Relaxed structures: Fddd TiSi2(001) on Pm-3m LaZn(111)

4 cells of TiSi2(001) on 3 of LaZn(111), with [1-10] along [1-21]; the film is strained by −3.6% and −4.2% in the plane and +1.9% along its normal. The learned potential PET-MAD placed the film on the substrate, for up to three pairs of terminations. DFT then relaxed up to 6 Å on each side of the interface, with the rest of the substrate held and the rest of the film rigid, and the same atoms of each slab alone.

The interface (18 La, 48 Si, 24 Ti and 18 Zn atoms), relaxed in r2SCAN+rVV10:
108
Lattice="0 9.1523 0 -7.9261 -4.5761 0 0 0 38.4" pbc="T T F"
La -5.291 -0.012 7.04
La -2.649 4.564 7.04
La -0.007 9.14 7.04
Zn -5.29 3.041 7.933
Zn -0.006 3.041 7.933
Zn -2.648 7.617 7.933
La -2.644 1.522 9.049
La -5.286 6.099 9.049
La -0.002 6.099 9.049
Zn -5.287 -0.001 10.074
Zn -0.003 -0.001 10.074
Zn -2.645 4.576 10.074
La -2.649 -1.527 11.177
La -5.291 3.049 11.177
La -0.007 3.049 11.177
Zn -5.284 -3.051 12.226
Zn -2.642 1.525 12.226
Zn 0 6.101 12.226
La -5.284 0 13.305
La 0 0 13.305
La -2.642 4.576 13.305
Zn -2.751 -1.555 14.388
Zn -0.021 3.165 14.395
Zn -5.22 3.049 14.701
La -5.389 -2.987 15.395
La -0.075 6.18 15.355
La -2.431 1.426 15.518
Zn -5.31 0.07 16.347
Zn -2.733 4.604 16.351
Zn -7.285 4.231 16.712
La -0.111 3.78 17.948
La -3.113 -1.627 17.967
La -4.765 2.679 17.994
Zn -0.897 0.674 18.326
Zn -0.054 7.026 18.436
Zn -6.093 -3.304 18.467
Si -4.329 5.638 20.095
Si -7.111 1.14 20.325
Si -7.576 -3.201 20.472
Si -0.899 8.261 20.472
Ti -5.931 -1.182 20.605
Ti -2.188 1.317 20.568
Si -3.369 3.537 20.597
Ti -6.077 3.688 20.631
Ti -1.867 5.859 20.608
Si -4.736 1.255 20.675
Si -3.374 -1.07 20.78
Si -0.698 3.579 20.773
Si -6.635 0.17 22.745
Ti -4.028 4.769 22.714
Ti -0.043 7.002 22.656
Si -1.41 0.122 22.753
Ti -4.023 0.167 22.842
Si -5.354 2.425 22.758
Ti -0.047 2.422 22.828
Si -2.696 2.497 22.779
Si -1.381 4.694 22.807
Si -6.645 4.766 22.784
Si -2.654 7.027 22.795
Si -5.348 -2.145 22.854
Si -5.369 0.129 24.947
Si -2.664 0.185 24.945
Ti -0.048 0.165 24.928
Ti -4.026 2.442 24.934
Si -1.397 2.414 24.949
Si -6.646 2.483 24.903
Si -5.363 4.695 24.924
Ti -0.052 4.725 24.941
Si -2.684 4.772 24.931
Si -1.359 6.987 24.916
Si -6.625 -2.099 24.96
Ti -4 -2.13 24.953
Ti -5.992 -3.273 27.093
Si -7.329 -1.024 27.083
Ti -2.029 -0.985 27.093
Si -4.653 -0.947 27.085
Ti -5.992 1.303 27.093
Si -3.366 1.264 27.083
Si -0.69 1.341 27.085
Si -7.329 3.552 27.083
Si -4.653 3.629 27.085
Ti -2.029 3.591 27.093
Si -3.366 5.84 27.083
Si -0.69 5.917 27.085
Si -7.344 -3.292 29.248
Ti -5.991 -0.983 29.231
Si -3.38 -1.004 29.248
Si -7.344 1.284 29.248
Si -4.636 1.327 29.245
Ti -2.028 1.305 29.231
Ti -5.991 3.593 29.231
Si -3.38 3.572 29.248
Si -0.672 3.615 29.245
Si -4.636 5.903 29.245
Ti -2.028 5.881 29.231
Si -0.672 8.191 29.245
Si -5.315 -2.171 31.358
Si -1.352 0.117 31.358
Si -6.668 0.205 31.362
Si -5.315 2.405 31.358
Si -2.705 2.494 31.362
Si -1.352 4.693 31.358
Si -6.668 4.782 31.362
Si -2.705 7.07 31.362
Ti -4.011 0.16 31.476
Ti -0.048 2.448 31.476
Ti -4.011 4.736 31.476
Ti -0.048 7.024 31.476

The strained slab of Fddd TiSi2(001) alone (48 Si and 24 Ti atoms), relaxed in r2SCAN+rVV10:
72
Lattice="0 9.1523 0 -7.9261 -4.5761 0 0 0 24" pbc="T T F"
Ti -5.982 -0.979 6.538
Ti -2.021 1.31 6.538
Ti -5.984 3.598 6.538
Ti -2.019 5.885 6.538
Si -7.313 -3.278 6.607
Si -3.349 -0.992 6.607
Si -7.311 1.296 6.607
Si -4.654 1.321 6.607
Si -3.35 3.587 6.606
Si -0.69 3.608 6.607
Si -4.652 5.896 6.606
Si -0.691 8.186 6.607
Si -5.346 -2.162 8.759
Si -1.383 0.126 8.759
Si -6.62 0.204 8.76
Ti -4.001 0.165 8.772
Si -5.346 2.414 8.759
Si -2.657 2.492 8.76
Ti -0.038 2.453 8.772
Ti -4.002 4.741 8.772
Si -1.383 4.702 8.759
Si -6.62 4.78 8.76
Ti -0.039 7.029 8.772
Si -2.657 7.068 8.76
Si -6.619 -2.087 10.927
Ti -4.002 -2.123 10.916
Si -5.347 0.128 10.927
Si -2.656 0.201 10.927
Ti -0.039 0.165 10.916
Si -1.384 2.416 10.928
Si -6.619 2.489 10.927
Ti -4.002 2.453 10.916
Si -5.347 4.704 10.928
Ti -0.039 4.741 10.916
Si -2.656 4.777 10.927
Si -1.384 6.992 10.927
Ti -5.984 -3.268 13.077
Si -7.321 -1.019 13.067
Ti -2.021 -0.98 13.077
Si -4.645 -0.942 13.069
Ti -5.984 1.308 13.077
Si -3.358 1.27 13.067
Si -0.682 1.346 13.069
Si -7.321 3.558 13.067
Si -4.645 3.634 13.069
Ti -2.021 3.596 13.077
Si -3.358 5.846 13.067
Si -0.682 5.923 13.069
Si -7.336 -3.287 15.232
Ti -5.983 -0.978 15.215
Si -3.372 -0.999 15.232
Si -7.336 1.289 15.232
Si -4.628 1.332 15.229
Ti -2.02 1.31 15.215
Ti -5.983 3.598 15.215
Si -3.372 3.577 15.232
Si -0.664 3.62 15.229
Si -4.628 5.908 15.229
Ti -2.02 5.886 15.215
Si -0.664 8.196 15.229
Si -5.307 -2.166 17.343
Si -1.344 0.122 17.343
Si -6.66 0.21 17.346
Si -5.307 2.41 17.343
Si -2.697 2.499 17.346
Si -1.344 4.698 17.343
Si -6.66 4.787 17.346
Si -2.697 7.075 17.346
Ti -4.003 0.165 17.461
Ti -0.04 2.454 17.461
Ti -4.003 4.742 17.461
Ti -0.04 7.03 17.461

The interface (18 La, 48 Si, 24 Ti and 18 Zn atoms), relaxed in r2SCAN+rVV10:
108
Lattice="0 9.1523 0 -7.9261 -4.5761 0 0 0 38.4" pbc="T T F"
Zn -5.291 3.044 7.184
Zn -0.006 3.044 7.184
Zn -2.648 7.62 7.184
La -2.648 1.517 7.737
La -5.29 6.093 7.737
La -0.006 6.093 7.737
Zn -5.291 -0.008 8.78
Zn -2.649 4.568 8.78
Zn -0.007 9.145 8.78
La -2.648 -1.528 10.086
La -5.29 3.049 10.086
La -0.006 3.049 10.086
Zn -5.285 -3.049 11
Zn -2.643 1.527 11
Zn 0 6.103 11
La -5.284 0 12.12
La 0 0 12.12
La -2.642 4.576 12.12
Zn -2.642 -1.525 13.199
Zn -5.284 3.051 13.199
Zn 0 3.051 13.199
La -2.597 1.505 14.256
La -7.901 1.535 14.358
La -5.287 6.096 14.488
Zn -5.219 -0.091 15.06
Zn -0.072 -0.005 15.122
Zn -2.446 4.666 15.14
La -4.797 2.831 16.185
La -0.278 2.771 16.801
La -2.728 -1.08 17.026
Zn -0.459 5.722 17.387
La -5.501 0.274 18.029
La -7.472 3.831 18.009
La -3.25 4.851 18.023
Zn -5.689 -2.749 18.153
Zn -2.612 1.683 18.369
Si -7.027 -1.733 20.131
Si -1.756 7.375 20.075
Si -3.224 0.29 20.249
Si -1.629 3.007 20.206
Si -5.679 4.957 20.276
Ti -0.308 5.165 20.311
Ti -0.496 0.55 20.42
Ti -4.328 2.706 20.447
Ti -4.395 -1.915 20.506
Si -6.981 2.799 20.597
Si -2.934 5.132 20.722
Si -5.694 0.39 20.752
Ti -6.338 -2.937 22.5
Ti -2.379 -0.683 22.514
Si -7.677 -0.697 22.568
Si -3.71 1.554 22.602
Si -1.029 1.67 22.585
Si -7.7 3.925 22.604
Si -5.024 3.934 22.576
Si -1.055 6.208 22.584
Si -4.987 -0.689 22.697
Ti -6.36 1.64 22.718
Ti -2.364 3.848 22.667
Si -3.723 6.153 22.692
Si -7.682 -3 24.73
Si -1.04 8.523 24.75
Ti -6.346 -0.671 24.784
Si -3.689 -0.702 24.778
Si -7.709 1.58 24.794
Si -4.981 1.639 24.788
Ti -2.362 1.626 24.764
Ti -6.347 3.895 24.761
Si -3.723 3.879 24.786
Si -1.015 3.942 24.779
Si -5.027 6.226 24.775
Ti -2.38 6.188 24.785
Si -5.694 -1.854 26.921
Si -1.731 0.434 26.921
Si -6.981 0.511 26.923
Ti -4.357 0.473 26.931
Si -5.694 2.723 26.921
Si -3.018 2.799 26.923
Ti -0.394 2.761 26.931
Ti -4.357 5.049 26.931
Si -1.731 5.011 26.921
Si -6.981 5.087 26.923
Ti -0.394 7.337 26.931
Si -3.018 7.376 26.923
Si -6.964 -1.792 29.083
Ti -4.356 -1.813 29.069
Si -5.709 0.454 29.086
Si -3.001 0.496 29.083
Ti -0.393 0.475 29.069
Si -1.746 2.742 29.086
Si -6.964 2.785 29.083
Ti -4.356 2.763 29.069
Si -5.709 5.03 29.086
Si -3.001 5.073 29.083
Ti -0.393 5.051 29.069
Si -1.746 7.318 29.086
Si -7.643 -0.713 31.197
Si -5.033 -0.624 31.2
Si -3.68 1.575 31.197
Si -1.07 1.664 31.2
Si -7.643 3.863 31.197
Si -5.033 3.952 31.2
Si -3.68 6.151 31.197
Si -1.07 6.24 31.2
Ti -6.339 -2.958 31.314
Ti -2.376 -0.67 31.314
Ti -6.339 1.618 31.314
Ti -2.376 3.907 31.314
